Relaxed structures from a DFT study of these cases:
- tetrakis(dimethylamido)hafnium adsorbed on a full inhibitor layer of acetylacetone (enol) (bound by Hacac → C5H7O2* + ½ H2; 2.4 per nm²) on bare Pt(111)
- the reaction [C5H6O2]H* + Hf(NMe2)4 → [C5H6O2]Hf(NMe2)3* + HNMe2 (Hf(NMe2)4 = tetrakis(dimethylamido)hafnium) at a full inhibitor layer of acetylacetone (enol) (bound by Hacac → C5H7O2* + ½ H2; 2.4 per nm²) on bare Pt(111)
- the reaction Hf(NMe2)4 → C8H23HfN4* + H* (by C-H scission; Hf(NMe2)4 = tetrakis(dimethylamido)hafnium) at a full inhibitor layer of acetylacetone (enol) (bound by Hacac → C5H7O2* + ½ H2; 2.4 per nm²) on bare Pt(111)
- the reaction Hf(NMe2)4 → Hf(NMe2)3* + NMe2* (Hf(NMe2)4 = tetrakis(dimethylamido)hafnium) at a full inhibitor layer of acetylacetone (enol) (bound by Hacac → C5H7O2* + ½ H2; 2.4 per nm²) on bare Pt(111)
- tetrakis(dimethylamido)hafnium adsorbed on a full inhibitor layer of acetylacetone (enol) (bound by Hacac → C5H7O2* + ½ H2; 2.4 per nm²), less one molecule per cell, on bare Pt(111)
- the reaction Hf(NMe2)4 → C8H23HfN4* + H* (by C-H scission; Hf(NMe2)4 = tetrakis(dimethylamido)hafnium) at a full inhibitor layer of acetylacetone (enol) (bound by Hacac → C5H7O2* + ½ H2; 2.4 per nm²), less one molecule per cell, on bare Pt(111)

They can include metastable forms and reference structures, such as a clean host or a free molecule. Learned potentials proposed many of the starting structures, and made any amorphous part.

A slab (C23H45HfN4O6Pt100), relaxed in r2SCAN+rVV10 with the first 50 atoms held:
179
Lattice="13.878 0 0 -6.939 12.0187 0 0 0 27.5" pbc="T T F"
Pt 0 1.602 6
Pt 2.776 1.602 6
Pt 5.551 1.602 6
Pt 8.327 1.602 6
Pt 11.102 1.602 6
Pt -1.388 4.006 6
Pt 1.388 4.006 6
Pt 4.163 4.006 6
Pt 6.939 4.006 6
Pt 9.715 4.006 6
Pt -2.776 6.41 6
Pt 0 6.41 6
Pt 2.776 6.41 6
Pt 5.551 6.41 6
Pt 8.327 6.41 6
Pt -4.163 8.814 6
Pt -1.388 8.814 6
Pt 1.388 8.814 6
Pt 4.163 8.814 6
Pt 6.939 8.814 6
Pt -5.551 11.217 6
Pt -2.776 11.217 6
Pt 0 11.217 6
Pt 2.776 11.217 6
Pt 5.551 11.217 6
Pt 1.388 0.801 8.266
Pt 4.163 0.801 8.266
Pt 6.939 0.801 8.266
Pt 9.715 0.801 8.266
Pt 12.49 0.801 8.266
Pt 0 3.205 8.266
Pt 2.776 3.205 8.266
Pt 5.551 3.205 8.266
Pt 8.327 3.205 8.266
Pt 11.102 3.205 8.266
Pt -1.388 5.609 8.266
Pt 1.388 5.609 8.266
Pt 4.163 5.609 8.266
Pt 6.939 5.609 8.266
Pt 9.715 5.609 8.266
Pt -2.776 8.012 8.266
Pt 0 8.012 8.266
Pt 2.776 8.012 8.266
Pt 5.551 8.012 8.266
Pt 8.327 8.012 8.266
Pt -4.163 10.416 8.266
Pt -1.388 10.416 8.266
Pt 1.388 10.416 8.266
Pt 4.163 10.416 8.266
Pt 6.939 10.416 8.266
Pt 0.014 0.002 10.53
Pt 11.112 0.001 10.477
Pt -1.379 2.424 10.53
Pt 1.416 2.387 10.541
Pt 4.16 2.366 10.53
Pt 6.938 2.401 10.501
Pt 9.719 2.402 10.491
Pt 0 4.781 10.534
Pt 2.778 4.798 10.487
Pt 5.553 4.794 10.498
Pt 8.328 4.806 10.502
Pt -4.149 7.186 10.535
Pt -1.397 7.186 10.518
Pt 1.396 7.228 10.512
Pt 4.178 7.208 10.493
Pt 6.959 7.21 10.493
Pt -5.539 9.643 10.533
Pt -2.765 9.603 10.483
Pt 2.78 9.598 10.543
Pt 5.561 9.616 10.492
Pt -1.349 11.99 10.525
Pt 1.388 12.001 10.536
Pt -2.749 4.803 10.567
Pt 0.037 9.606 10.558
Pt -4.168 12.017 10.563
Pt 0.053 6.4 12.729
Pt -1.382 8.779 12.741
Pt -2.733 11.175 12.74
Pt -0.01 1.608 12.767
Pt 5.578 1.588 12.784
Pt 8.34 1.591 12.772
Pt 11.097 1.581 12.783
Pt 1.415 4.003 12.783
Pt 4.189 3.994 12.776
Pt 6.933 3.983 12.808
Pt 9.68 3.978 12.759
Pt 2.822 6.37 12.759
Pt 5.553 6.393 12.774
Pt 8.299 6.396 12.817
Pt -4.163 8.801 12.77
Pt 4.222 8.8 12.78
Pt 6.948 8.789 12.765
Pt 2.835 11.226 12.755
Pt 5.552 11.215 12.78
Pt 2.817 1.607 12.938
Pt -2.798 6.413 12.92
Pt 1.447 8.779 12.945
Pt -5.551 11.195 12.941
Pt 0.014 11.205 12.943
Pt -1.395 3.978 12.971
H 7.925 6.406 14.848
H 6.894 4.018 14.922
C 2.795 1.57 15.037
C -2.889 6.366 15.015
C -0.065 10.968 15.031
H 0.49 0.17 15.126
C -1.724 4.129 15.11
C 1.322 8.84 15.108
C -5.596 11.518 15.089
H 11.165 3.684 15.182
H 10.056 5.85 15.232
H 0.407 8.267 15.248
H -0.95 10.361 15.215
C 2.611 0.167 15.305
H 1.937 2.188 15.302
C -1.731 5.568 15.293
H 1.996 6.185 15.259
H 6.388 9.039 15.29
C 1.171 10.275 15.294
H 12.516 1.405 15.436
H 3.735 1.956 15.427
H -2.846 7.376 15.419
H 9.176 3.042 15.461
H -0.118 11.951 15.494
H 10.122 1.56 15.651
O -0.649 6.159 15.738
C 2.526 8.228 15.701
O 2.188 10.972 15.72
H 8.373 1.516 15.814
C -0.682 3.392 15.834
C -5.799 10.236 15.775
O -3.319 11.499 15.774
H 0.027 5.405 15.897
C 7.597 6.436 15.95
H 6.566 6.812 15.905
H 2.956 10.293 15.852
H -3.685 10.554 15.937
C 6.707 4.236 16.023
C 2.525 6.768 16.017
O 3.509 8.922 16.019
C 6.681 9.782 16.044
H 5.961 10.597 15.966
C 9.262 2.118 16.051
H 5.684 4.636 16.066
H 3.548 6.409 16.112
O 0.392 3.934 16.15
O -4.828 9.559 16.163
C -1.006 2.005 16.282
H 8.244 7.174 16.427
H 6.736 3.263 16.529
N 7.68 5.15 16.545
H -0.143 1.546 16.76
H 12.042 2.067 16.996
H 2.01 6.63 16.976
H 6.629 9.302 17.021
N 9.381 2.403 17.469
H -2.733 7.336 17.905
H 10.344 0.599 18.005
Hf 8.96 4.326 17.957
H 8.585 0.554 18.117
H -1.081 5.401 18.203
C 9.461 1.201 18.269
N 10.687 5.309 18.35
H 9.458 7.029 18.31
C -3.389 6.733 18.549
H -1.753 3.807 18.595
C -1.874 4.88 18.757
H 6.105 4.043 18.888
H 9.523 1.453 19.33
H -3.202 7.029 19.592
N 8.013 4.277 19.749
H -1.7 5.08 19.826
C 6.579 4.103 19.871
H 6.328 3.183 20.419
H 6.115 4.942 20.41
H 9.726 4.524 20.935
C 8.649 4.379 21.044
H 8.489 3.473 21.647
H 8.252 5.226 21.624

A slab (C15H21O6Pt100), relaxed in r2SCAN+rVV10 with the first 50 atoms held:
142
Lattice="13.878 0 0 -6.939 12.0187 0 0 0 25" pbc="T T F"
Pt 0 1.602 6
Pt 2.776 1.602 6
Pt 5.551 1.602 6
Pt 8.327 1.602 6
Pt 11.102 1.602 6
Pt -1.388 4.006 6
Pt 1.388 4.006 6
Pt 4.163 4.006 6
Pt 6.939 4.006 6
Pt 9.715 4.006 6
Pt -2.776 6.41 6
Pt 0 6.41 6
Pt 2.776 6.41 6
Pt 5.551 6.41 6
Pt 8.327 6.41 6
Pt -4.163 8.814 6
Pt -1.388 8.814 6
Pt 1.388 8.814 6
Pt 4.163 8.814 6
Pt 6.939 8.814 6
Pt -5.551 11.217 6
Pt -2.776 11.217 6
Pt 0 11.217 6
Pt 2.776 11.217 6
Pt 5.551 11.217 6
Pt 1.388 0.801 8.266
Pt 4.163 0.801 8.266
Pt 6.939 0.801 8.266
Pt 9.715 0.801 8.266
Pt 12.49 0.801 8.266
Pt 0 3.205 8.266
Pt 2.776 3.205 8.266
Pt 5.551 3.205 8.266
Pt 8.327 3.205 8.266
Pt 11.102 3.205 8.266
Pt -1.388 5.609 8.266
Pt 1.388 5.609 8.266
Pt 4.163 5.609 8.266
Pt 6.939 5.609 8.266
Pt 9.715 5.609 8.266
Pt -2.776 8.012 8.266
Pt 0 8.012 8.266
Pt 2.776 8.012 8.266
Pt 5.551 8.012 8.266
Pt 8.327 8.012 8.266
Pt -4.163 10.416 8.266
Pt -1.388 10.416 8.266
Pt 1.388 10.416 8.266
Pt 4.163 10.416 8.266
Pt 6.939 10.416 8.266
Pt 0.013 0.003 10.531
Pt 11.114 0.004 10.475
Pt -1.379 2.428 10.53
Pt 1.409 2.39 10.542
Pt 4.149 2.369 10.533
Pt 6.934 2.401 10.5
Pt 9.719 2.404 10.491
Pt -0.004 4.787 10.538
Pt 2.773 4.799 10.492
Pt 5.548 4.795 10.496
Pt 8.328 4.801 10.495
Pt -4.145 7.185 10.526
Pt -1.395 7.189 10.52
Pt 1.396 7.231 10.517
Pt 4.181 7.203 10.5
Pt 6.956 7.208 10.492
Pt -5.542 9.639 10.526
Pt -2.765 9.605 10.484
Pt 2.781 9.598 10.54
Pt 5.56 9.615 10.493
Pt -1.354 11.996 10.524
Pt 1.388 12.009 10.534
Pt 2.766 0 10.562
Pt -2.752 4.806 10.571
Pt 0.037 9.612 10.559
Pt 0.049 6.407 12.737
Pt -1.38 8.786 12.742
Pt -2.737 11.182 12.735
Pt 2.831 11.232 12.745
Pt -0.017 1.607 12.769
Pt 5.569 1.607 12.781
Pt 8.335 1.609 12.778
Pt 11.089 1.583 12.777
Pt 1.402 4.007 12.785
Pt 4.186 3.998 12.78
Pt 6.93 3.996 12.793
Pt 9.664 3.987 12.763
Pt 2.817 6.374 12.762
Pt 5.562 6.388 12.792
Pt 8.299 6.389 12.791
Pt -4.164 8.79 12.759
Pt 4.219 8.796 12.777
Pt 6.947 8.774 12.766
Pt 5.55 11.211 12.775
Pt 2.797 1.609 12.945
Pt -2.805 6.416 12.926
Pt 1.441 8.794 12.949
Pt -5.556 11.186 12.929
Pt 0.01 11.225 12.931
Pt -1.418 3.977 12.975
C 2.707 1.548 15.043
C -2.882 6.406 15.029
C -0.055 11.065 15.027
C -1.808 4.118 15.101
C 1.331 8.936 15.105
C -5.572 11.407 15.083
H 11.061 3.71 15.155
H -0.939 10.466 15.234
H -6.478 11.999 15.186
C 2.598 0.133 15.289
H 1.812 2.116 15.297
C -1.757 5.557 15.294
H 10.033 5.952 15.258
H 1.977 6.292 15.284
H 0.417 8.367 15.273
C 1.182 10.376 15.285
H 12.288 1.384 15.385
H -2.779 7.415 15.419
H 6.845 0.043 15.459
H 3.617 1.98 15.455
H 6.08 9.99 15.494
O -0.653 6.099 15.745
C 2.544 8.33 15.692
H 6.883 8.412 15.683
C -5.642 10.06 15.673
O 2.199 11.08 15.698
O -3.285 11.514 15.715
C -0.796 3.33 15.818
H 2.968 10.403 15.831
H -3.592 10.531 15.842
H -0.01 5.318 15.908
C 2.552 6.871 16.01
O 3.525 9.031 15.995
O -4.602 9.451 15.986
C 6.902 9.463 15.978
H 3.576 6.504 16.056
C 12.717 1.939 16.226
O 0.291 3.831 16.154
H -0.295 1.426 16.639
H 11.942 2.002 16.997
H 2.086 6.741 16.995
H 6.764 9.497 17.064

A slab (C23H45HfN4O6Pt100), relaxed in r2SCAN+rVV10 with the first 50 atoms held:
179
Lattice="13.878 0 0 -6.939 12.0187 0 0 0 27.5" pbc="T T F"
Pt 0 1.602 6
Pt 2.776 1.602 6
Pt 5.551 1.602 6
Pt 8.327 1.602 6
Pt 11.102 1.602 6
Pt -1.388 4.006 6
Pt 1.388 4.006 6
Pt 4.163 4.006 6
Pt 6.939 4.006 6
Pt 9.715 4.006 6
Pt -2.776 6.41 6
Pt 0 6.41 6
Pt 2.776 6.41 6
Pt 5.551 6.41 6
Pt 8.327 6.41 6
Pt -4.163 8.814 6
Pt -1.388 8.814 6
Pt 1.388 8.814 6
Pt 4.163 8.814 6
Pt 6.939 8.814 6
Pt -5.551 11.217 6
Pt -2.776 11.217 6
Pt 0 11.217 6
Pt 2.776 11.217 6
Pt 5.551 11.217 6
Pt 1.388 0.801 8.266
Pt 4.163 0.801 8.266
Pt 6.939 0.801 8.266
Pt 9.715 0.801 8.266
Pt 12.49 0.801 8.266
Pt 0 3.205 8.266
Pt 2.776 3.205 8.266
Pt 5.551 3.205 8.266
Pt 8.327 3.205 8.266
Pt 11.102 3.205 8.266
Pt -1.388 5.609 8.266
Pt 1.388 5.609 8.266
Pt 4.163 5.609 8.266
Pt 6.939 5.609 8.266
Pt 9.715 5.609 8.266
Pt -2.776 8.012 8.266
Pt 0 8.012 8.266
Pt 2.776 8.012 8.266
Pt 5.551 8.012 8.266
Pt 8.327 8.012 8.266
Pt -4.163 10.416 8.266
Pt -1.388 10.416 8.266
Pt 1.388 10.416 8.266
Pt 4.163 10.416 8.266
Pt 6.939 10.416 8.266
Pt 0.01 0.003 10.521
Pt -1.382 2.43 10.523
Pt 1.42 2.391 10.534
Pt 4.168 2.369 10.543
Pt 6.927 2.398 10.512
Pt 9.713 2.396 10.487
Pt 0 4.788 10.533
Pt 2.783 4.802 10.488
Pt 5.558 4.817 10.527
Pt 8.332 4.799 10.489
Pt -4.146 7.191 10.516
Pt -1.388 7.194 10.515
Pt 1.415 7.225 10.517
Pt 4.206 7.188 10.55
Pt 6.943 7.198 10.524
Pt -5.546 9.635 10.524
Pt -2.765 9.613 10.481
Pt 0.04 9.61 10.547
Pt 2.791 9.58 10.543
Pt 5.56 9.606 10.497
Pt -1.356 12.014 10.545
Pt 1.385 11.997 10.535
Pt 4.171 12.017 10.471
Pt -2.747 4.809 10.56
Pt -4.171 12.017 10.562
Pt 0.058 6.409 12.733
Pt -1.377 8.782 12.733
Pt -2.74 11.168 12.737
Pt 2.832 11.217 12.747
Pt -0.023 1.612 12.755
Pt 8.355 1.592 12.769
Pt 11.098 1.575 12.776
Pt 1.403 4.011 12.78
Pt 4.169 3.985 12.75
Pt 6.957 4.001 12.778
Pt 9.683 3.986 12.753
Pt 2.827 6.376 12.793
Pt 8.328 6.396 12.779
Pt -4.163 8.798 12.763
Pt 4.226 8.785 12.797
Pt 6.961 8.784 12.774
Pt 5.542 11.204 12.766
Pt 2.784 1.595 12.935
Pt 5.581 1.601 12.884
Pt -2.792 6.419 12.908
Pt -5.566 11.19 12.92
Pt 0.007 11.201 12.922
Pt -1.407 3.976 12.966
Pt 5.597 6.379 13.018
Pt 1.453 8.779 12.96
H 5.672 1.717 14.422
H 4.575 3.915 14.841
C 2.676 1.538 15.033
C -2.888 6.425 15.006
C -0.153 11.028 15.011
H 0.362 0.154 15.071
H 11.076 3.727 15.148
C -1.797 4.143 15.09
C 5.791 6.41 15.145
C 1.244 8.93 15.119
C -5.724 11.498 15.057
H 0.315 8.375 15.243
H -1.033 10.413 15.187
C 2.481 0.136 15.288
H 8.185 1.677 15.261
H 1.814 2.158 15.278
C -1.759 5.583 15.266
H 10.03 5.973 15.256
H 6.665 7.051 15.279
H 5.833 10.085 15.308
C 1.09 10.367 15.279
H 6.709 0.003 15.438
H 4.855 6.934 15.365
H -2.775 7.438 15.386
H 12.241 1.435 15.458
H 3.604 1.907 15.457
H 8.778 3.309 15.494
H 2.118 6.248 15.492
O -0.654 6.137 15.707
O 2.097 11.086 15.705
C -0.784 3.375 15.821
N 5.946 5.199 15.803
C 2.39 8.342 15.832
C 7.931 10.224 15.753
H 2.868 10.433 15.842
O -3.452 11.459 15.76
C 4.794 4.332 15.856
H -0.004 5.363 15.868
H -3.815 10.515 15.897
C 8.602 2.359 16.027
O 3.401 9.012 16.101
O -4.992 9.515 16.108
C 6.525 9.889 16.133
O 0.303 3.882 16.154
H 3.882 4.83 16.196
H 9.584 1.949 16.313
C -1.148 1.993 16.264
C 2.272 6.939 16.33
H 4.988 3.462 16.503
H 6.432 8.857 16.458
H -0.269 1.47 16.634
H 3.169 6.677 16.884
H 1.4 6.863 16.984
H 6.234 10.545 16.963
H 12.008 2.083 17.084
N 7.737 2.559 17.169
Hf 7.234 4.504 17.316
H 9.54 7.469 17.39
H 7.031 0.584 17.472
H -2.771 5.462 17.631
N 8.994 5.435 17.671
H 7.836 7.199 17.687
H 10.361 3.863 17.846
C 7.559 1.39 17.997
C 8.841 6.85 17.962
C 10.271 4.922 18.1
H 8.528 0.98 18.318
H 4.252 4.796 18.424
H 6.98 1.65 18.884
H 8.982 7.064 19.033
N 6.248 4.662 19.08
H 10.406 5.024 19.189
C 4.832 4.804 19.347
H 4.616 5.747 19.871
H 4.46 3.987 19.982
H 8.081 4.575 20.113
C 7.013 4.685 20.315
H 6.868 5.625 20.865
H 6.712 3.865 20.983

A slab (C23H45HfN4O6Pt100), relaxed in r2SCAN+rVV10 with the first 50 atoms held:
179
Lattice="13.878 0 0 -6.939 12.0187 0 0 0 27.5" pbc="T T F"
Pt 0 1.602 6
Pt 2.776 1.602 6
Pt 5.551 1.602 6
Pt 8.327 1.602 6
Pt 11.102 1.602 6
Pt -1.388 4.006 6
Pt 1.388 4.006 6
Pt 4.163 4.006 6
Pt 6.939 4.006 6
Pt 9.715 4.006 6
Pt -2.776 6.41 6
Pt 0 6.41 6
Pt 2.776 6.41 6
Pt 5.551 6.41 6
Pt 8.327 6.41 6
Pt -4.163 8.814 6
Pt -1.388 8.814 6
Pt 1.388 8.814 6
Pt 4.163 8.814 6
Pt 6.939 8.814 6
Pt -5.551 11.217 6
Pt -2.776 11.217 6
Pt 0 11.217 6
Pt 2.776 11.217 6
Pt 5.551 11.217 6
Pt 1.388 0.801 8.266
Pt 4.163 0.801 8.266
Pt 6.939 0.801 8.266
Pt 9.715 0.801 8.266
Pt 12.49 0.801 8.266
Pt 0 3.205 8.266
Pt 2.776 3.205 8.266
Pt 5.551 3.205 8.266
Pt 8.327 3.205 8.266
Pt 11.102 3.205 8.266
Pt -1.388 5.609 8.266
Pt 1.388 5.609 8.266
Pt 4.163 5.609 8.266
Pt 6.939 5.609 8.266
Pt 9.715 5.609 8.266
Pt -2.776 8.012 8.266
Pt 0 8.012 8.266
Pt 2.776 8.012 8.266
Pt 5.551 8.012 8.266
Pt 8.327 8.012 8.266
Pt -4.163 10.416 8.266
Pt -1.388 10.416 8.266
Pt 1.388 10.416 8.266
Pt 4.163 10.416 8.266
Pt 6.939 10.416 8.266
Pt 0.007 0.003 10.52
Pt 11.105 0.001 10.484
Pt -1.395 2.422 10.534
Pt 1.408 2.396 10.539
Pt 4.157 2.384 10.516
Pt 6.946 2.401 10.498
Pt 9.716 2.397 10.505
Pt -0.006 4.784 10.535
Pt 2.774 4.81 10.494
Pt 5.556 4.816 10.524
Pt 8.335 4.805 10.489
Pt -4.15 7.193 10.518
Pt -1.387 7.189 10.514
Pt 1.417 7.231 10.52
Pt 4.202 7.19 10.549
Pt 6.939 7.198 10.523
Pt -5.548 9.637 10.525
Pt -2.768 9.603 10.481
Pt 2.791 9.59 10.548
Pt 5.558 9.605 10.495
Pt -1.357 11.996 10.514
Pt 1.388 12 10.545
Pt 2.762 0.004 10.551
Pt -2.75 4.809 10.561
Pt 0.044 9.607 10.552
Pt 0.06 6.414 12.734
Pt -1.386 8.781 12.73
Pt -2.758 11.181 12.726
Pt -0.013 1.62 12.76
Pt 5.559 1.602 12.767
Pt 8.292 1.616 12.804
Pt 11.13 1.595 12.818
Pt 1.406 4.016 12.786
Pt 4.175 3.988 12.756
Pt 6.935 4.002 12.781
Pt 9.671 4.012 12.751
Pt 2.824 6.38 12.798
Pt 8.316 6.403 12.784
Pt -4.168 8.802 12.767
Pt 4.223 8.779 12.801
Pt 6.96 8.783 12.777
Pt 2.835 11.169 12.774
Pt 5.563 11.191 12.758
Pt 2.794 1.601 12.925
Pt -2.798 6.426 12.906
Pt -5.564 11.2 12.923
Pt -0.028 11.204 12.916
Pt -1.405 3.989 12.969
Pt 5.591 6.386 13.022
Pt 1.439 8.787 12.976
H 9.724 0.839 13.653
H 4.627 3.902 14.848
C 2.779 1.498 15.023
C -2.884 6.426 15.005
C -0.249 11.059 15.004
H 0.392 0.232 15.062
C -1.801 4.139 15.093
C 1.187 8.982 15.125
C -5.729 11.534 15.06
H 11.069 3.727 15.15
C 5.754 6.453 15.155
H 0.267 8.409 15.237
H -1.124 10.432 15.162
C 2.506 0.107 15.289
H 1.966 2.167 15.311
C -1.758 5.579 15.266
H 10.032 5.98 15.258
H 4.8 6.96 15.341
H 6.61 7.115 15.296
H 5.762 10.213 15.292
C 0.996 10.417 15.302
H 6.586 0.037 15.422
H 3.746 1.803 15.415
H 7.936 1.803 15.351
H -2.764 7.439 15.384
H 12.234 1.429 15.473
H 2.092 6.32 15.467
H 8.649 3.385 15.594
O -0.652 6.13 15.707
C -0.792 3.368 15.828
N 5.917 5.256 15.832
C 2.334 8.411 15.849
C 7.86 10.272 15.756
O 1.972 11.148 15.776
O -3.467 11.383 15.77
C 4.785 4.359 15.859
H -0.002 5.357 15.865
H -3.88 10.458 15.911
H 2.755 10.507 15.918
C 8.428 2.435 16.113
H 3.844 4.846 16.133
O -5.097 9.522 16.119
C 6.439 9.997 16.125
O 0.299 3.869 16.154
O 3.322 9.103 16.151
C 12.709 1.994 16.283
C 2.25 6.995 16.316
H 9.392 1.96 16.353
H 4.966 3.52 16.546
H 6.303 8.97 16.456
H -0.297 1.473 16.674
H 3.16 6.736 16.85
H 6.166 10.669 16.948
H 1.391 6.892 16.985
H 11.971 2.095 17.087
N 7.615 2.663 17.29
Hf 7.194 4.624 17.386
H -4.248 7.5 17.383
H 6.741 0.749 17.509
H -2.781 5.45 17.622
N 8.986 5.504 17.711
H 7.919 7.326 17.703
H 10.296 3.882 17.867
C 8.906 6.93 17.975
C 7.348 1.477 18.065
C 10.252 4.945 18.114
H 8.279 0.966 18.347
H 4.212 4.943 18.388
H 6.808 1.743 18.975
H 9.074 7.158 19.039
N 6.186 4.901 19.122
H 10.415 5.049 19.199
C 4.759 5.048 19.326
H 4.515 6.034 19.747
H 4.372 4.291 20.023
H 7.98 4.928 20.225
C 6.902 5.028 20.379
H 6.718 6.004 20.852
H 6.592 4.254 21.095
